Relaxed structures: Ge/Si0.21875Ge0.78125 on Si(110)

Each layer is strained to the substrate's lattice, and an alloy is one quasirandom cell.

Bulk Si0.21875Ge0.78125, strained in its (110) plane (25 Ge and 7 Si atoms), relaxed in r2SCAN+rVV10:
32
Lattice="7.682 0 0 0 10.864 0 0 0 8.0371" pbc="T T T"
Ge 0.02 0.049 1.007
Si 1.904 4.049 1.009
Ge 5.779 4.018 1.036
Ge 0.02 5.447 1.037
Ge 3.823 5.407 1.009
Si 1.904 9.504 1.011
Ge 5.775 9.492 1.008
Ge 3.819 10.859 1.012
Si 7.667 1.34 3.032
Ge 3.856 1.36 3.006
Ge 1.889 2.73 2.989
Si 5.79 2.696 3.014
Si 0.01 6.776 3.007
Ge 3.833 6.778 3.009
Ge 1.888 8.181 2.989
Ge 5.795 8.15 3.015
Ge 3.838 0.024 5.016
Si 0.003 0.069 5.02
Ge 1.91 4.047 5.02
Ge 5.774 4.028 4.991
Ge 3.842 5.438 5.019
Ge 0.002 5.472 4.991
Ge 1.882 9.518 5.016
Ge 5.8 9.518 5.02
Si 0.008 1.32 7.014
Ge 3.833 1.342 7.041
Ge 5.797 2.708 7.031
Ge 0.004 6.763 7.039
Ge 3.837 6.771 7.037
Ge 5.769 8.171 7.031
Ge 1.884 2.736 7.058
Ge 1.912 8.199 7.057

A superlattice of the two layers (114 Ge and 14 Si atoms), relaxed in r2SCAN:
128
Lattice="7.682 0 0 0 10.864 0 0 0 32.4027" pbc="T T T"
Ge 0 0.047 0.983
Ge 3.841 0.027 1.038
Ge 1.916 4.042 1.027
Ge 5.767 4.042 1.02
Ge 0 5.456 1.035
Ge 3.841 5.451 1.018
Ge 1.916 9.488 1.027
Ge 5.767 9.49 1.036
Ge 0.001 1.335 3.047
Ge 3.841 1.335 3.075
Ge 1.921 2.744 3.071
Ge 5.761 2.743 3.067
Ge 0 6.766 3.071
Ge 3.842 6.763 3.06
Ge 1.92 8.175 3.065
Ge 5.763 8.175 3.069
Ge 0 0.026 5.093
Ge 3.841 0.026 5.112
Ge 1.921 4.051 5.11
Ge 5.762 4.051 5.108
Ge 0 5.46 5.111
Ge 3.841 5.461 5.106
Ge 1.922 9.48 5.107
Ge 5.761 9.481 5.109
Ge 0.001 1.332 7.141
Ge 5.762 2.743 7.149
Ge 3.841 6.766 7.148
Ge 5.763 8.175 7.15
Ge 3.841 1.335 7.15
Ge 1.92 2.743 7.15
Ge 0 6.766 7.152
Ge 1.92 8.176 7.151
Ge 0 0.029 9.188
Ge 3.841 0.027 9.19
Ge 1.92 4.049 9.193
Ge 5.763 4.048 9.192
Ge 0 5.459 9.192
Ge 3.842 5.457 9.189
Ge 1.92 9.483 9.194
Ge 5.762 9.483 9.188
Ge 0 1.332 11.236
Ge 3.842 1.334 11.228
Ge 1.921 2.741 11.234
Ge 5.762 2.744 11.236
Ge 3.842 6.767 11.228
Ge 7.681 6.767 11.233
Ge 1.921 8.174 11.235
Ge 5.762 8.178 11.229
Ge 0.004 0.024 13.281
Ge 3.837 0.031 13.269
Ge 1.922 4.048 13.274
Ge 5.76 4.052 13.28
Ge 0.004 5.458 13.272
Ge 3.837 5.464 13.271
Ge 1.923 9.477 13.28
Ge 5.759 9.483 13.27
Ge 0.01 1.336 15.323
Ge 3.831 1.336 15.309
Ge 5.763 2.733 15.315
Ge 1.919 2.767 15.333
Ge 0.008 6.762 15.314
Ge 3.833 6.759 15.321
Ge 1.918 8.194 15.342
Ge 5.763 8.16 15.3
Si 1.908 4.055 17.332
Ge 3.822 5.412 17.341
Si 1.908 9.497 17.334
Ge 5.772 9.482 17.32
Ge 3.819 10.856 17.324
Ge 0.02 0.028 17.372
Ge 5.775 4.024 17.365
Ge 0.021 5.448 17.353
Ge 3.857 1.358 19.322
Ge 1.887 2.727 19.308
Si 5.791 2.694 19.338
Si 0.01 6.774 19.326
Ge 3.832 6.781 19.339
Ge 5.795 8.148 19.335
Ge 1.888 8.18 19.313
Si 7.666 1.337 19.374
Ge 3.838 0.023 21.336
Ge 1.909 4.044 21.34
Ge 5.774 4.026 21.313
Ge 3.841 5.436 21.344
Ge 0.001 5.471 21.31
Ge 1.881 9.518 21.34
Ge 5.801 9.518 21.341
Si 0.003 0.07 21.356
Si 0.008 1.319 23.344
Ge 3.833 1.341 23.364
Ge 1.883 2.735 23.38
Ge 5.798 2.707 23.354
Ge 0.004 6.761 23.361
Ge 3.836 6.769 23.362
Ge 1.912 8.197 23.379
Ge 5.769 8.17 23.353
Ge 0.02 0.046 25.369
Si 1.904 4.048 25.367
Ge 5.779 4.017 25.395
Ge 0.021 5.445 25.397
Ge 3.822 5.406 25.371
Si 1.903 9.502 25.368
Ge 5.775 9.489 25.371
Ge 3.818 10.856 25.374
Ge 1.888 2.73 27.347
Ge 1.886 8.181 27.345
Si 7.667 1.34 27.387
Ge 3.856 1.359 27.37
Si 5.791 2.692 27.369
Si 0.011 6.774 27.366
Ge 3.831 6.776 27.372
Ge 5.795 8.145 27.378
Ge 5.776 4.025 29.342
Ge 3.841 0.019 29.382
Si 7.681 0.071 29.371
Ge 1.907 4.046 29.379
Ge 3.844 5.432 29.381
Ge 7.68 5.473 29.351
Ge 1.879 9.521 29.37
Ge 5.803 9.516 29.381
Ge 3.843 1.34 31.407
Si 7.68 1.316 31.363
Ge 1.885 2.711 31.4
Ge 5.798 2.717 31.389
Ge 3.845 6.776 31.391
Ge 7.678 6.764 31.4
Ge 1.913 8.179 31.39
Ge 5.769 8.185 31.405
